Relaxed structures: P42/mnm TaO2(101) on Pca21 ZrO2(210)

2 cells of TaO2(101) on 1 of ZrO2(210), with [010] along [001]; the film is strained by +2.8% and −0.1% in the plane and −1.0% along its normal. The learned potential PET-MAD placed the film on the substrate, for up to three pairs of terminations. DFT then relaxed up to 6 Å on each side of the interface, with the rest of the substrate held and the rest of the film rigid, and the same atoms of each slab alone.

The interface (104 O, 20 Ta and 32 Zr atoms), relaxed in r2SCAN+rVV10:
156
Lattice="5.0854 0 0 0 11.4182 0 0 0 44.8" pbc="T T F"
O 1.183 0.812 7.2
O 0.908 6.383 7.217
Zr 0.156 10.696 7.871
Zr 2.077 5.038 8.034
O 1.365 9.082 8.007
O 0.933 3.413 8.187
O 3.963 8.962 8.185
O 3.45 3.358 8.281
O 3.495 0.03 8.592
Zr 2.285 1.734 8.635
Zr 0.126 7.461 8.74
O 3.485 6.183 8.928
Zr 2.652 9.583 9.612
O 0.988 5.552 9.744
O 0.963 10.987 9.689
Zr 4.877 3.674 9.885
O 1.147 2.076 10.323
O 1.335 8.084 10.438
O 3.71 1.989 10.539
O 3.888 8.02 10.636
O 3.226 4.455 10.948
Zr 2.62 6.39 10.976
O 3.323 10.703 11.249
Zr 5.037 0.492 11.281
Zr 2.471 2.771 12.05
O 0.657 3.892 11.975
Zr 0.025 8.291 12.317
O 0.736 10.186 12.321
O 1.272 6.563 12.63
O 1.272 1.2 12.809
O 3.814 6.478 12.793
O 3.814 1.115 12.973
O 3.252 8.909 13.256
Zr 2.551 10.823 13.282
O 3.252 3.834 13.586
Zr 0.008 4.964 13.57
Zr 2.551 7.206 14.371
O 0.709 8.336 14.355
Zr 0.008 1.347 14.659
O 0.709 3.261 14.685
O 1.272 11.055 14.968
O 1.272 5.692 15.148
O 3.814 10.97 15.131
O 3.814 5.607 15.311
O 3.252 1.983 15.594
Zr 2.551 3.897 15.62
O 3.252 8.326 15.924
Zr 0.008 9.456 15.908
Zr 2.551 0.28 16.709
O 0.709 1.41 16.693
Zr 0.008 5.839 16.997
O 0.709 7.753 17.023
O 1.272 4.129 17.306
O 3.814 4.044 17.47
O 1.272 10.184 17.486
O 3.814 10.099 17.649
O 3.252 6.475 17.932
Zr 2.551 8.389 17.958
Zr 0.008 2.53 18.246
O 3.252 1.4 18.262
Zr 2.551 4.772 19.047
O 0.709 5.902 19.031
Zr 0.008 10.331 19.335
O 0.709 0.827 19.361
O 1.272 8.621 19.644
O 1.272 3.258 19.824
O 3.814 8.536 19.808
O 3.801 3.146 20.032
Zr 2.542 1.435 20.299
O 3.32 10.981 20.333
O 3.288 5.83 20.637
Zr 5.072 6.979 20.593
Zr 2.536 9.2 21.413
O 0.791 10.418 21.36
O 0.817 5.256 21.552
Zr 0.046 3.388 21.651
O 1.283 1.734 21.901
O 1.287 7.708 22.022
O 3.839 1.66 22.267
O 3.783 7.539 22.589
Zr 2.378 5.931 22.692
Zr 0.004 0.035 22.886
O 3.644 4.25 23.023
O 3.295 10.332 22.965
O 1.016 3.575 23.584
Zr 2.599 2.312 23.809
O 0.717 9.711 24.011
O 1.351 0.796 24.191
O 1.03 6.211 24.15
Zr 4.906 7.901 24.371
Zr 2.455 10.589 24.89
O 3.88 0.708 24.967
Zr 4.962 4.412 25.013
O 3.969 6.187 25.423
O 3.228 8.783 25.393
O 3.182 3.397 25.452
O 0.653 2.527 26.281
O 0.652 7.946 26.424
O 1.105 10.841 26.544
O 1.001 5.067 26.63
Ta 4.805 0.76 26.916
Ta 2.091 9.066 27.246
Ta 2.139 3.455 27.257
Ta 4.736 6.395 27.296
O 3.591 10.487 27.509
O 3.264 1.793 27.728
O 3.596 4.743 27.803
O 3.269 7.522 27.885
O 0.607 0.877 28.868
O 0.957 9.445 28.946
O 1.07 3.714 28.961
O 0.656 6.545 29.039
Ta 4.575 10.718 29.291
Ta 2.139 2.02 29.51
Ta 2.123 7.866 29.52
Ta 4.645 4.868 29.651
O 3.137 0.277 30.263
O 3.596 3.134 30.289
O 3.135 6.118 30.3
O 3.662 8.97 30.305
O 0.541 10.745 31.32
O 1.082 2.202 31.36
O 0.647 5.088 31.429
O 1.105 7.936 31.401
Ta 2.111 0.589 31.974
Ta 4.654 3.44 31.98
Ta 2.111 6.298 31.974
Ta 4.654 9.149 31.98
O 3.683 1.746 32.697
O 3.078 4.603 32.7
O 3.683 7.455 32.697
O 3.078 10.312 32.7
O 1.116 0.573 33.757
O 0.563 3.426 33.763
O 1.116 6.282 33.757
O 0.563 9.135 33.763
Ta 4.739 1.66 34.543
Ta 2.031 4.516 34.545
Ta 4.739 7.369 34.543
Ta 2.031 10.225 34.545
O 3.545 0.042 35.038
O 3.219 2.893 35.038
O 3.545 5.751 35.038
O 3.219 8.602 35.038
O 0.672 1.904 36.365
O 1.02 4.76 36.381
O 0.672 7.613 36.365
O 1.02 10.469 36.381
Ta 4.497 0.299 36.779
Ta 2.277 3.157 36.779
Ta 4.497 6.008 36.779
Ta 2.277 8.867 36.779
O 3.281 1.511 37.5
O 3.506 4.361 37.496
O 3.281 7.22 37.5
O 3.506 10.07 37.496

The strained slab of P42/mnm TaO2(101) alone (40 O and 20 Ta atoms), relaxed in r2SCAN+rVV10:
60
Lattice="5.0854 0 0 0 11.4182 0 0 0 24" pbc="T T F"
O 0.797 2.114 6.497
O 1.025 4.968 6.498
O 0.797 7.823 6.497
O 1.025 10.676 6.498
Ta 4.894 0.53 7.252
Ta 2.007 3.386 7.254
Ta 4.894 6.24 7.252
Ta 2.007 9.095 7.254
O 3.292 1.77 7.618
O 3.614 4.622 7.615
O 3.292 7.479 7.618
O 3.614 10.331 7.615
O 0.7 0.744 8.953
O 1.121 3.598 8.955
O 0.7 6.453 8.953
O 1.121 9.306 8.955
Ta 2.249 1.937 9.53
Ta 4.656 4.794 9.524
Ta 2.249 7.646 9.53
Ta 4.656 10.503 9.524
O 3.218 0.211 10.244
O 3.689 3.069 10.246
O 3.218 5.92 10.244
O 3.689 8.778 10.246
O 1.147 2.18 11.325
O 0.668 5.031 11.324
O 1.147 7.889 11.325
O 0.668 10.74 11.324
Ta 2.18 0.548 11.932
Ta 4.723 3.399 11.937
Ta 2.18 6.257 11.932
Ta 4.723 9.108 11.937
O 3.752 1.705 12.655
O 3.147 4.562 12.658
O 3.752 7.414 12.655
O 3.147 10.271 12.658
O 1.185 0.532 13.714
O 0.632 3.385 13.72
O 1.185 6.241 13.714
O 0.632 9.094 13.72
Ta 4.809 1.619 14.5
Ta 2.101 4.475 14.503
Ta 4.809 7.328 14.5
Ta 2.101 10.184 14.503
O 3.615 0.001 14.996
O 3.289 2.852 14.996
O 3.615 5.71 14.996
O 3.289 8.561 14.996
O 0.742 1.863 16.323
O 1.09 4.718 16.339
O 0.742 7.572 16.323
O 1.09 10.428 16.339
Ta 4.566 0.259 16.737
Ta 2.347 3.116 16.737
Ta 4.566 5.967 16.737
Ta 2.347 8.826 16.737
O 3.35 1.47 17.457
O 3.575 4.32 17.454
O 3.35 7.179 17.457
O 3.575 10.029 17.454
